Relaxed structures from a DFT study of Mn on C's site in SiC (P63mc)

They can include metastable forms and reference structures, such as a clean host or a free molecule. Learned potentials proposed many of the starting structures, and made any amorphous part.

A periodic cell (C47MnSi48, charge +1, atomic moments summing to 1.8 μB), relaxed in r2SCAN:
96
Lattice="0 0 10.0772 9.2335 5.3309 0 0 10.6619 0" pbc="T T T"
Si 1.55 2.642 0.014
Si 0.012 5.315 0.014
Si 3.082 5.307 0.011
Si 4.624 7.972 0.009
Si 6.161 10.642 0.011
Si 4.62 13.296 0.013
Si 7.703 13.3 0.014
Mn 8.086 5.982 1.382
C 1.578 2.687 1.909
C 0.001 5.305 1.902
C 3.076 5.337 1.896
C 6.114 5.319 1.898
C 1.503 7.99 1.878
C 4.604 7.984 1.896
C 7.668 8.003 1.899
C 6.134 10.624 1.897
C 3.048 10.662 1.88
C 4.622 13.307 1.902
C 7.678 13.254 1.908
Si 4.607 4.424 2.54
Si 1.551 4.45 2.538
Si 3.074 7.104 2.529
Si 4.602 9.747 2.529
Si 1.539 9.752 2.517
Si 7.686 9.758 2.54
Si 3.086 12.438 2.537
Si 6.138 12.393 2.539
Si 9.218 12.399 2.535
Si 0.073 1.89 2.646
Si 6.126 7.1 2.577
Si 7.619 14.961 2.635
C 1.543 4.431 4.428
C 4.61 4.421 4.429
C 3.077 7.094 4.416
C 6.16 7.084 4.446
C 4.611 9.75 4.416
C 1.515 9.767 4.399
C 7.692 9.757 4.429
C 3.081 12.424 4.426
C 6.15 12.41 4.428
C 9.23 12.412 4.424
C 0.023 1.789 4.491
C 7.678 15.049 4.484
Si 1.534 7.97 5.032
Si 3.082 10.649 5.032
Si 1.566 2.667 5.077
Si 0.002 5.308 5.055
Si 3.079 5.316 5.052
Si 6.145 5.303 5.067
Si 4.614 7.978 5.053
Si 7.695 7.989 5.069
Si 6.151 10.638 5.052
Si 4.62 13.307 5.056
Si 7.689 13.274 5.075
Si 9.221 15.979 5.05
C 1.559 2.656 6.947
C 0.006 5.306 6.94
C 3.086 5.311 6.937
C 1.552 7.971 6.913
C 4.622 7.974 6.934
C 0.01 10.635 6.934
C 3.089 10.634 6.914
C 6.16 10.635 6.937
C 4.625 13.305 6.94
C 7.697 13.286 6.945
C 6.16 5.304 6.95
C 7.702 7.975 6.953
Si 0.012 8.836 7.527
Si 1.569 11.536 7.528
Si 0.017 3.534 7.568
Si 3.095 3.537 7.579
Si 1.548 6.194 7.561
Si 4.62 6.2 7.566
Si 7.701 6.195 7.557
Si 3.085 8.862 7.555
Si 6.157 8.863 7.566
Si 4.627 11.527 7.561
Si 7.701 11.516 7.578
Si 6.165 14.183 7.568
C 0.028 8.804 9.408
C 1.604 11.538 9.411
C 0.026 3.541 9.462
C 3.092 3.533 9.472
C 1.552 6.19 9.457
C 4.616 6.202 9.457
C 7.698 6.199 9.45
C 3.089 8.86 9.455
C 6.154 8.868 9.457
C 4.633 11.526 9.459
C 7.704 11.522 9.472
C 6.164 14.174 9.461
Si 0.117 10.571 9.881
Si 6.109 5.265 10.062
Si 1.557 7.955 10.064
Si 7.711 8.042 10.056
Si 3.105 10.637 10.066

A periodic cell (C91MnSi92, charge +3, atomic moments summing to 3.5 μB), relaxed in r2SCAN:
184
Lattice="1.5389 7.9964 10.0772 10.7724 7.9964 0 -9.2335 10.6619 0" pbc="T T T"
Si 0.007 5.352 -0.001
Si -1.54 7.997 0.002
Si 1.537 8.001 0
Si -3.075 10.657 0
Si 0 10.658 0.003
Si -4.616 13.326 0
Si -1.543 13.317 -0.001
Si 1.538 13.32 0
Mn 9.564 8.687 1.421
C 1.599 2.721 1.884
C 0.005 5.337 1.889
C 3.094 5.351 1.885
C -4.631 7.997 1.885
C -1.545 7.996 1.89
C 1.54 7.999 1.889
C 4.622 8.004 1.885
C 7.68 7.994 1.882
C -6.186 10.681 1.877
C -3.093 10.657 1.888
C -0.007 10.655 1.891
C 3.074 10.659 1.886
C 6.139 10.676 1.882
C 9.233 10.677 1.884
C -4.608 13.327 1.887
C -1.546 13.3 1.886
C 1.539 13.313 1.887
C 4.605 13.334 1.884
C 7.689 13.327 1.887
C -0.019 15.911 1.886
C -3.075 15.987 1.885
C 3.042 16.005 1.876
Si -1.538 4.484 2.531
Si 1.565 4.494 2.526
Si -3.083 7.114 2.52
Si -0.002 7.12 2.518
Si 3.079 7.119 2.518
Si 6.127 7.087 2.531
Si -4.619 9.765 2.524
Si -1.547 9.77 2.521
Si 1.533 9.774 2.519
Si 4.603 9.777 2.522
Si -3.08 12.427 2.523
Si -0.003 12.425 2.523
Si 3.075 12.431 2.52
Si -6.13 12.457 2.532
Si 6.144 12.457 2.525
Si -4.616 15.104 2.52
Si -1.569 15.052 2.529
Si 1.533 15.067 2.533
Si 4.616 15.103 2.524
Si 7.621 9.819 2.581
Si 10.894 9.981 2.646
Si 3.144 17.73 2.552
Si -0.116 17.558 2.651
C 1.545 4.452 4.416
C -0.002 7.11 4.414
C 3.08 7.111 4.413
C -4.63 9.776 4.411
C -1.545 9.772 4.416
C 1.537 9.774 4.416
C 4.618 9.774 4.413
C 7.693 9.774 4.435
C -6.154 12.447 4.419
C -3.08 12.434 4.415
C -0.001 12.435 4.417
C 3.075 12.439 4.412
C 6.151 12.441 4.415
C 9.228 12.443 4.413
C -4.613 15.103 4.41
C -1.542 15.093 4.419
C 1.533 15.098 4.42
C 4.605 15.11 4.41
C 7.687 15.106 4.412
C -3.078 17.766 4.412
C 3.061 17.779 4.403
C -0.012 17.743 4.471
C 1.555 20.46 4.467
Si 0 5.334 5.029
Si -1.546 7.997 5.026
Si 1.539 7.998 5.021
Si 4.618 7.998 5.029
Si -3.085 10.661 5.034
Si -0.005 10.66 5.028
Si 3.077 10.666 5.024
Si -4.608 13.329 5.042
Si -1.543 13.316 5.041
Si 1.537 13.319 5.039
Si 4.61 13.33 5.036
Si 7.684 13.333 5.037
Si -6.143 15.996 5.03
Si -3.078 15.985 5.042
Si 3.067 15.983 5.044
Si 6.147 15.995 5.035
Si 4.62 18.672 5.044
Si 6.142 10.672 5.051
Si 9.224 10.68 5.062
Si -0.006 15.954 5.077
Si -1.558 18.656 5.062
Si 1.534 18.662 5.051
Si 3.108 21.347 5.074
C 1.546 7.995 6.933
C -3.082 10.66 6.923
C 0.001 10.668 6.928
C 3.082 10.674 6.915
C 6.155 10.662 6.931
C -4.614 13.326 6.927
C -1.539 13.326 6.927
C 1.539 13.329 6.926
C 4.615 13.332 6.923
C 7.691 13.327 6.922
C 10.765 13.321 6.916
C -6.143 15.987 6.917
C -3.076 15.99 6.926
C -0.002 15.983 6.946
C 3.074 15.998 6.925
C 6.151 15.993 6.92
C 9.229 15.99 6.926
C -4.603 18.654 6.915
C -1.539 18.656 6.936
C 1.537 18.659 6.926
C 4.61 18.657 6.925
C -0.004 21.323 6.935
C 3.084 21.33 6.944
Si -0.013 8.893 7.497
Si 3.113 8.903 7.496
Si -1.55 11.556 7.543
Si 1.546 11.56 7.544
Si 9.226 14.207 7.541
Si -7.691 16.846 7.497
Si 7.681 16.884 7.54
Si 4.622 11.561 7.555
Si 7.691 11.553 7.561
Si -3.078 14.213 7.558
Si -0.001 14.208 7.567
Si 3.078 14.219 7.556
Si 6.153 14.218 7.553
Si -4.609 16.878 7.552
Si -1.542 16.876 7.567
Si 1.537 16.88 7.566
Si 4.615 16.881 7.556
Si -3.072 19.549 7.561
Si -0.001 19.545 7.565
Si 3.078 19.547 7.563
Si 6.153 19.547 7.554
Si 1.537 22.207 7.561
Si 4.628 22.208 7.562
C 3.129 8.909 9.414
C -1.551 11.559 9.443
C 1.555 11.565 9.445
C 4.621 11.557 9.45
C 6.159 14.218 9.448
C 9.229 14.197 9.442
C 7.682 16.889 9.439
C 10.766 16.888 9.441
C 6.155 19.542 9.45
C 3.083 24.825 9.417
C -3.081 14.214 9.453
C 0.001 14.213 9.458
C 3.082 14.222 9.45
C -4.617 16.88 9.45
C -1.54 16.879 9.457
C 1.537 16.88 9.455
C 4.615 16.882 9.451
C -3.073 19.547 9.454
C 0.001 19.542 9.454
C 3.076 19.544 9.453
C -1.541 22.207 9.452
C 1.537 22.208 9.452
C 4.619 22.207 9.454
Si 1.629 7.948 9.677
Si 0.003 10.752 10.02
Si 9.157 15.947 10.017
Si 3.09 10.687 10.07
Si -1.542 13.342 10.076
Si 4.62 13.336 10.073
Si 7.681 13.313 10.074
Si -3.074 15.988 10.073
Si 6.143 15.991 10.073
Si -4.591 18.65 10.064
Si 4.613 18.657 10.076
Si 7.687 18.663 10.071
Si 6.156 21.318 10.073
Si 1.523 23.969 10.072
Si 4.635 23.97 10.064

A periodic cell (C91MnSi92, charge +1, atomic moments summing to 1.8 μB), relaxed in r2SCAN:
184
Lattice="1.5389 7.9964 10.0772 10.7724 7.9964 0 -9.2335 10.6619 0" pbc="T T T"
Si -0.005 5.337 -0.001
Si 3.078 5.331 0.002
Si 6.155 5.333 0
Si 1.54 7.995 0.001
Si 4.615 7.996 0
Si -3.076 10.66 -0.001
Si 0 10.661 0.002
Si 3.08 10.659 0.002
Si -4.62 13.325 0.005
Si -1.545 13.325 0.002
Si 1.539 13.323 0.002
Si 4.623 13.321 0.001
Mn 2.376 19.138 1.54
C 1.529 2.656 1.892
C -0.003 5.335 1.888
C 3.083 5.328 1.888
C -4.618 8 1.889
C -1.538 8.001 1.885
C 1.546 7.997 1.888
C 4.639 7.996 1.887
C 7.752 8.021 1.869
C -6.17 10.659 1.894
C -3.081 10.668 1.887
C -0.001 10.661 1.888
C 3.08 10.657 1.888
C 6.152 10.661 1.886
C 9.174 10.734 1.885
C -4.619 13.328 1.893
C -1.53 13.342 1.889
C 1.541 13.314 1.889
C 4.629 13.3 1.887
C 7.678 13.353 1.882
C 3.111 15.902 1.889
C -3.061 16.003 1.884
C 0.051 16.026 1.872
Si 0.17 17.866 2.444
Si -1.569 4.498 2.521
Si 1.539 4.454 2.521
Si -3.079 7.121 2.516
Si 0.004 7.116 2.513
Si 3.092 7.111 2.516
Si 6.198 7.117 2.512
Si -4.609 9.771 2.526
Si -1.538 9.776 2.516
Si 1.542 9.774 2.515
Si 4.618 9.772 2.518
Si 7.68 9.786 2.521
Si -3.07 12.448 2.522
Si 0.001 12.438 2.517
Si 3.081 12.428 2.52
Si 6.16 12.431 2.52
Si -4.603 15.111 2.519
Si -1.512 15.135 2.513
Si 1.545 15.079 2.523
Si 4.651 15.051 2.527
Si -6.141 12.448 2.555
Si 10.66 10.012 2.682
Si 3.229 17.55 2.685
C 1.546 4.447 4.411
C -0.001 7.109 4.404
C 3.087 7.11 4.409
C -4.61 9.777 4.417
C -1.537 9.776 4.407
C 1.54 9.771 4.409
C 4.62 9.774 4.413
C 7.697 9.782 4.416
C -6.158 12.437 4.434
C -3.072 12.446 4.415
C 0.003 12.443 4.408
C 3.079 12.433 4.416
C 6.157 12.437 4.415
C 9.224 12.449 4.413
C -4.603 15.107 4.409
C -1.522 15.119 4.405
C 1.55 15.1 4.417
C 4.624 15.092 4.423
C 7.69 15.107 4.407
C -3.057 17.776 4.406
C 0.045 17.796 4.379
C 3.113 17.735 4.508
C 1.528 20.482 4.506
Si -0.005 5.334 5.025
Si -1.544 7.997 5.02
Si 1.541 7.995 5.02
Si 4.629 7.998 5.028
Si -3.068 10.668 5.037
Si 0.002 10.668 5.021
Si 3.078 10.656 5.034
Si 6.153 10.663 5.04
Si -4.606 13.334 5.044
Si -1.529 13.339 5.032
Si 1.541 13.322 5.039
Si 4.617 13.314 5.045
Si 7.685 13.335 5.041
Si -6.14 15.996 5.024
Si -3.062 16.001 5.032
Si 0.018 16.01 5.021
Si 6.158 15.991 5.043
Si -1.515 18.663 5.021
Si 9.203 10.688 5.086
Si 3.086 15.952 5.091
Si 1.552 18.666 5.056
Si 4.643 18.659 5.078
Si 3.093 21.346 5.075
C 1.53 7.988 6.914
C -3.075 10.665 6.924
C -0.003 10.673 6.905
C 3.073 10.655 6.929
C 6.153 10.66 6.929
C -4.61 13.328 6.93
C -1.535 13.335 6.921
C 1.539 13.324 6.928
C 4.615 13.319 6.933
C 7.689 13.329 6.928
C 10.76 13.317 6.904
C -6.142 15.984 6.908
C -3.072 15.996 6.922
C 0.006 16.002 6.916
C 6.153 15.992 6.928
C 9.218 15.988 6.9
C -4.616 18.655 6.924
C -1.531 18.66 6.917
C 1.547 18.663 6.938
C 4.627 18.66 6.95
C 3.085 21.329 6.947
C 3.08 15.977 6.958
C -0.015 21.331 6.954
Si -0.033 8.898 7.491
Si 3.076 8.879 7.537
Si 1.533 11.55 7.549
Si 9.23 14.216 7.546
Si -7.697 16.844 7.494
Si -4.612 16.877 7.547
Si 4.615 11.544 7.559
Si -1.539 11.558 7.551
Si 7.683 11.555 7.572
Si -3.073 14.22 7.555
Si 0.003 14.223 7.551
Si 3.077 14.203 7.572
Si 6.151 14.215 7.561
Si -1.533 16.885 7.552
Si 1.54 16.882 7.566
Si 4.619 16.877 7.571
Si 7.689 16.883 7.551
Si -3.074 19.546 7.552
Si 0 19.547 7.565
Si 3.084 19.548 7.572
Si 6.164 19.549 7.567
Si 1.534 22.21 7.564
Si 4.627 22.211 7.564
C -1.541 11.557 9.448
C 1.529 11.551 9.449
C -3.078 14.218 9.449
C 0 14.221 9.448
C 9.234 14.216 9.444
C -4.618 16.872 9.447
C -1.539 16.883 9.449
C 7.684 16.883 9.445
C 10.707 16.905 9.374
C 3.067 24.807 9.377
C 3.069 8.876 9.454
C 4.614 11.545 9.457
C 3.077 14.209 9.461
C 6.153 14.214 9.454
C 1.54 16.881 9.457
C 4.617 16.879 9.459
C -3.079 19.546 9.452
C -0.002 19.546 9.457
C 3.08 19.545 9.46
C 6.158 19.546 9.456
C -1.548 22.214 9.461
C 1.533 22.201 9.453
C 4.621 22.207 9.456
Si 1.423 7.928 9.782
Si -0.008 10.67 10.066
Si 3.066 10.682 10.057
Si -1.541 13.336 10.072
Si -3.072 15.989 10.075
Si 0 15.996 10.075
Si 9.214 15.996 10.062
Si -4.6 18.636 10.057
Si 7.694 18.658 10.075
Si 1.531 23.97 10.066
Si 4.623 23.978 10.071

A periodic cell (C91MnSi92, charge -1), relaxed in r2SCAN:
184
Lattice="1.5389 7.9964 10.0772 10.7724 7.9964 0 -9.2335 10.6619 0" pbc="T T T"
Si -1.532 2.645 0.009
Si -0.006 5.33 -0.001
Si 3.079 5.326 0.001
Si -4.628 13.323 0.004
Si 3.068 16.013 0.013
Mn -8.337 11.182 1.522
C 1.539 2.672 1.89
C -0.002 5.341 1.886
C 3.088 5.331 1.885
C -4.615 8.006 1.886
C -1.534 8.003 1.881
C 1.553 7.999 1.883
C 4.653 7.996 1.885
C 7.782 8.027 1.861
C -6.154 10.667 1.89
C -3.077 10.674 1.885
C 0.001 10.664 1.881
C 3.083 10.658 1.884
C 6.152 10.66 1.881
C 9.17 10.749 1.902
C -4.618 13.332 1.891
C 1.544 13.314 1.883
C 4.635 13.301 1.885
C -1.524 13.352 1.885
C 7.68 13.359 1.88
C 3.123 15.896 1.907
C -3.049 16.007 1.878
C 0.074 16.047 1.863
Si 0.321 17.951 2.374
Si 1.539 4.437 2.514
Si -1.565 4.491 2.521
Si -3.081 7.126 2.51
Si 0.009 7.116 2.51
Si 3.101 7.11 2.51
Si 6.23 7.123 2.503
Si -4.628 9.786 2.517
Si -1.54 9.78 2.51
Si 1.543 9.776 2.509
Si 4.623 9.772 2.514
Si 7.694 9.791 2.512
Si 0.004 12.443 2.508
Si 3.085 12.432 2.516
Si 6.164 12.431 2.514
Si -3.071 12.456 2.515
Si -4.596 15.113 2.511
Si 1.56 15.088 2.513
Si 4.648 15.062 2.527
Si -1.486 15.156 2.503
Si 10.662 9.912 2.64
Si -6.163 12.44 2.555
Si 3.141 17.607 2.64
C 1.548 4.459 4.408
C 0.004 7.114 4.399
C 3.096 7.115 4.401
C -4.602 9.779 4.414
C -1.534 9.778 4.402
C 1.543 9.778 4.401
C 4.621 9.776 4.409
C 7.701 9.785 4.412
C -6.159 12.441 4.436
C 0.005 12.445 4.401
C 3.083 12.437 4.411
C 6.161 12.435 4.411
C -3.069 12.451 4.41
C 9.223 12.459 4.414
C -4.597 15.111 4.404
C -1.511 15.127 4.399
C 1.558 15.1 4.413
C 4.634 15.089 4.423
C 7.693 15.11 4.403
C -3.044 17.779 4.399
C 0.07 17.808 4.356
C 3.128 17.723 4.504
C 1.523 20.503 4.504
Si -0.003 5.336 5.021
Si -1.541 7.998 5.017
Si 1.547 7.999 5.017
Si 4.639 7.998 5.025
Si -3.066 10.671 5.031
Si 0.003 10.671 5.019
Si 3.08 10.66 5.034
Si 6.161 10.66 5.037
Si -4.609 13.335 5.038
Si -1.526 13.346 5.025
Si 1.543 13.328 5.034
Si 4.624 13.318 5.042
Si 7.688 13.338 5.038
Si -6.139 15.998 5.02
Si -3.055 16.004 5.024
Si 0.032 16.03 5.002
Si 6.161 15.997 5.037
Si -1.49 18.663 5.003
Si 1.574 18.679 5.032
Si 9.215 10.693 5.076
Si 3.098 15.963 5.08
Si 4.638 18.654 5.063
Si 3.082 21.351 5.061
C 1.534 7.99 6.898
C -3.072 10.668 6.921
C -0.002 10.671 6.899
C 3.073 10.658 6.923
C 6.152 10.662 6.926
C -4.608 13.334 6.926
C -1.533 13.337 6.916
C 1.542 13.325 6.923
C 4.617 13.321 6.931
C 7.687 13.329 6.926
C 10.76 13.319 6.898
C -6.141 15.99 6.902
C -3.069 16 6.917
C 0.013 16.005 6.907
C 6.155 15.996 6.924
C 9.219 15.986 6.894
C -4.614 18.659 6.917
C -1.525 18.662 6.908
C 1.554 18.667 6.931
C 4.631 18.664 6.945
C 3.088 21.334 6.944
C 3.085 15.975 6.956
C -0.016 21.335 6.952
Si -0.024 8.89 7.499
Si 0.006 14.226 7.545
Si 9.231 14.215 7.544
Si -7.698 16.856 7.501
Si -4.613 16.883 7.549
Si -1.528 16.889 7.542
Si 7.694 16.885 7.548
Si -3.072 19.545 7.55
Si 3.071 8.878 7.555
Si 1.533 11.547 7.552
Si 4.613 11.543 7.562
Si -1.534 11.557 7.552
Si 7.683 11.554 7.571
Si -3.07 14.224 7.551
Si 3.078 14.204 7.571
Si 6.153 14.218 7.559
Si 1.546 16.887 7.555
Si 4.621 16.882 7.566
Si 0.006 19.549 7.556
Si 3.086 19.553 7.564
Si 6.165 19.555 7.562
Si 1.537 22.213 7.559
Si 4.626 22.219 7.565
C 3.077 8.885 9.438
C -1.534 11.552 9.448
C 1.524 11.551 9.447
C -3.074 14.222 9.446
C 0.001 14.223 9.443
C 9.234 14.214 9.44
C -4.62 16.874 9.445
C -1.539 16.886 9.442
C 1.541 16.882 9.45
C 7.684 16.884 9.441
C 10.707 16.891 9.355
C -3.083 19.545 9.447
C 1.535 22.2 9.449
C 3.056 24.814 9.357
C 4.609 11.546 9.454
C 3.077 14.209 9.46
C 6.155 14.217 9.451
C 4.619 16.881 9.457
C -0.002 19.545 9.451
C 3.083 19.546 9.455
C 6.161 19.552 9.452
C -1.548 22.212 9.46
C 4.623 22.22 9.457
Si 12.199 15.927 9.91
Si 3.047 10.665 10.071
Si -1.538 13.331 10.07
Si 7.697 13.329 10.072
Si -3.078 15.997 10.073
Si -0.001 15.998 10.07
Si 3.08 15.991 10.074
Si 6.159 15.994 10.076
Si 9.227 16.001 10.057
Si -4.627 18.636 10.069
Si -1.544 18.662 10.074
Si 1.54 18.659 10.072
Si 4.623 18.66 10.075
Si 7.698 18.66 10.071
Si -0.002 21.323 10.075
Si 3.084 21.324 10.073
Si 6.16 21.328 10.075
Si 1.545 23.977 10.06

A periodic cell (C91MnSi92, atomic moments summing to 1 μB), relaxed in r2SCAN:
184
Lattice="1.5389 7.9964 10.0772 10.7724 7.9964 0 -9.2335 10.6619 0" pbc="T T T"
Si -1.542 2.662 -0.001
Si -0.005 5.33 0
Si 3.078 5.325 0.003
Si 1.539 7.994 0.001
Si 4.615 7.996 0
Si -3.077 10.662 0
Si 0.001 10.665 0.002
Si 3.081 10.663 0.003
Si -4.622 13.326 0.005
Si -1.543 13.33 0
Si 1.54 13.331 0.002
Si 4.62 13.329 0.003
Si 3.074 16.007 0.006
Mn -8.338 11.1 1.475
C 1.544 2.654 1.888
C -0.002 5.332 1.887
C 3.084 5.324 1.888
C -4.615 8 1.888
C -1.536 8 1.884
C 1.549 7.995 1.887
C 4.643 7.995 1.886
C 7.764 8.024 1.862
C -6.155 10.661 1.897
C -3.078 10.668 1.888
C 0.002 10.664 1.888
C 3.082 10.657 1.889
C 6.153 10.662 1.884
C 9.188 10.722 1.894
C -4.613 13.328 1.892
C -1.525 13.348 1.887
C 1.545 13.319 1.889
C 4.629 13.307 1.889
C 7.684 13.349 1.881
C 3.114 15.926 1.905
C -3.057 16.005 1.881
C 0.061 16.037 1.867
Si 0.242 17.906 2.403
Si 1.537 4.434 2.517
Si -1.561 4.476 2.519
Si -3.079 7.117 2.513
Si 0.005 7.11 2.51
Si 3.096 7.106 2.514
Si 6.214 7.12 2.506
Si -4.617 9.775 2.525
Si -1.537 9.777 2.514
Si 1.543 9.774 2.514
Si 4.622 9.773 2.517
Si 7.692 9.789 2.514
Si 0.005 12.444 2.515
Si 3.084 12.432 2.52
Si 6.162 12.433 2.517
Si -3.067 12.451 2.519
Si -4.599 15.109 2.516
Si -1.5 15.147 2.508
Si 1.555 15.091 2.521
Si 4.643 15.065 2.528
Si 10.685 9.891 2.634
Si -6.149 12.441 2.552
Si 3.187 17.602 2.72
C 1.547 4.448 4.408
C 0.002 7.11 4.399
C 3.09 7.11 4.406
C -4.604 9.776 4.419
C -1.534 9.778 4.404
C 1.543 9.775 4.406
C 4.622 9.774 4.412
C 7.7 9.783 4.411
C -6.157 12.434 4.436
C -3.07 12.448 4.414
C 0.005 12.447 4.405
C 3.081 12.434 4.415
C 6.159 12.435 4.413
C 9.227 12.448 4.411
C -4.6 15.108 4.407
C -1.517 15.124 4.402
C 1.557 15.104 4.419
C 4.627 15.091 4.425
C 7.692 15.104 4.402
C -3.052 17.779 4.402
C 0.06 17.804 4.367
C 3.127 17.724 4.546
C 1.527 20.482 4.492
Si -0.003 5.333 5.019
Si -1.545 7.995 5.011
Si 1.543 7.996 5.017
Si 4.632 7.997 5.027
Si -3.067 10.669 5.035
Si 0.004 10.672 5.016
Si 3.081 10.657 5.035
Si 6.16 10.66 5.037
Si -4.609 13.333 5.043
Si -1.528 13.344 5.029
Si 1.544 13.328 5.037
Si 4.622 13.316 5.043
Si 7.691 13.331 5.036
Si -6.142 15.994 5.022
Si -3.059 16.003 5.028
Si 0.025 16.023 5.012
Si 6.161 15.991 5.04
Si -1.502 18.664 5.011
Si 9.216 10.683 5.074
Si 3.095 15.954 5.101
Si 1.565 18.673 5.055
Si 4.646 18.655 5.084
Si 3.083 21.342 5.063
C 1.527 7.992 6.904
C -3.073 10.667 6.924
C -0.003 10.678 6.894
C 3.073 10.654 6.928
C 6.154 10.659 6.925
C -4.611 13.332 6.931
C -1.534 13.338 6.92
C 1.54 13.325 6.927
C 4.615 13.318 6.933
C 7.688 13.327 6.925
C 10.76 13.319 6.898
C -6.144 15.989 6.904
C -3.071 15.998 6.919
C 0.009 16.006 6.913
C 6.152 15.992 6.926
C 9.212 15.986 6.886
C -4.616 18.656 6.922
C -1.528 18.661 6.913
C 1.55 18.666 6.945
C -0.013 21.331 6.95
C 3.085 21.331 6.944
C 3.081 15.973 6.969
C 4.631 18.663 6.958
Si -0.042 8.901 7.477
Si 3.071 8.876 7.547
Si 1.533 11.548 7.549
Si 0.005 14.226 7.549
Si 9.23 14.217 7.54
Si -7.7 16.853 7.496
Si -4.613 16.879 7.547
Si -1.532 16.887 7.549
Si 7.689 16.883 7.547
Si 4.616 11.541 7.56
Si -1.536 11.559 7.552
Si 7.685 11.553 7.568
Si -3.072 14.223 7.555
Si 3.078 14.201 7.576
Si 6.152 14.214 7.559
Si 1.543 16.884 7.566
Si 4.62 16.878 7.573
Si -3.073 19.545 7.55
Si 0.003 19.549 7.564
Si 3.086 19.553 7.574
Si 6.166 19.553 7.569
Si 1.535 22.213 7.559
Si 4.623 22.218 7.565
C 10.672 16.917 9.334
C 3.066 8.875 9.448
C 1.527 11.549 9.446
C -1.538 11.559 9.449
C -3.077 14.22 9.45
C 0.002 14.222 9.447
C 9.232 14.219 9.438
C -4.616 16.872 9.445
C -1.539 16.884 9.448
C 7.675 16.886 9.441
C 3.059 24.828 9.369
C 4.612 11.543 9.453
C 3.077 14.207 9.464
C 6.152 14.214 9.453
C 1.54 16.883 9.459
C 4.616 16.88 9.462
C -3.079 19.547 9.45
C -0.002 19.548 9.458
C 3.081 19.55 9.463
C 6.159 19.552 9.457
C -1.548 22.215 9.459
C 1.533 22.206 9.451
C 4.62 22.222 9.46
Si 1.373 7.959 9.812
Si 3.058 10.672 10.068
Si -1.539 13.334 10.072
Si 7.697 13.331 10.074
Si -3.074 15.992 10.075
Si 0.001 15.997 10.074
Si 9.209 16.002 10.055
Si -4.603 18.635 10.062
Si 7.696 18.662 10.074
Si 1.537 23.979 10.062
